Computed properties of CaAl2Te2Se2 (Pnc2)

This crystal was built from SrAl2Te4 (P4/nbm; itself a constructed crystal) by replacing 50% of the Te by Se in an ordered pattern, then replacing Sr by Ca.

Our DFT code relaxed the cell in r2SCAN, with our DFT code's soft PAW datasets, plane waves to 500 eV, Gaussian smearing of 0.02 eV. That geometry also served for the hybrid HSE06 (our DFT code). A copy was also relaxed with PBEsol (our DFT code).

Computing times, on virtual CPUs of a shared AMD EPYC server
Method | k-points | One run
r2SCAN (our DFT code) | 4×4×4 | 2.8 min on 1 CPU
PBEsol (our DFT code) | 4×4×4 | 69 s on 1 CPU
r2SCAN+D4 (our DFT code) | 4×4×4 | 2 min on 2 CPUs
TASK (GPAW) | 4×4×4 | not given
HSE06 (our DFT code) | 2×2×3 | 82 s on 2 CPUs
PBE0 (our DFT code) | 2×2×3 | 98 s on 2 CPUs
One run is the wall time to compute the 14-atom cell from scratch, at fixed geometry with those k-points, plus any analysis of its bands, orbitals and charges, which differs between methods.

Spin-orbit coupling is left out of the properties listed below, though the crystal holds Te.

{"space_group": "Pnc2 (No. 30)", "abc_angstrom": [6.441, 8.045, 7.802], "angles": [90, 90, 90], "sites": [["Al", "2a", 0, 0, 0.4935], ["Al", "2b", 0.5, 0, 0.4811], ["Ca", "2a", 0, 0, 0.0124], ["Se", "4c", 0.2413, 0.1596, 0.3263], ["Te", "4c", 0.2532, 0.6758, 0.1803]]}

Ca has 4 Se at 3.17 to 3.47 and 4 Te at 3.34 to 3.37 Å; Al has 2 Se at 2.40 to 2.43 and 2 Te at 2.60 to 2.63 Å.

At 0 K, r2SCAN finds no imaginary vibration at the zone centre.

Property | r2SCAN | HSE06 | PBEsol
Band gap (eV) | 2.39 | 2.73 | 1.68
Formation energy (eV/atom) | −1.145 | n/a | −0.958
Volume per atom (Å³) | 28.88 | n/a | 27.32
Mean static permittivity | 14.7 | n/a | 13.8
Bulk modulus (GPa) | n/a | n/a | 32
Harmonic-mean electron mass (m_e) | 0.419 | n/a | 0.367

In r2SCAN the gap is indirect; the valence edge is mainly Te p and Se p.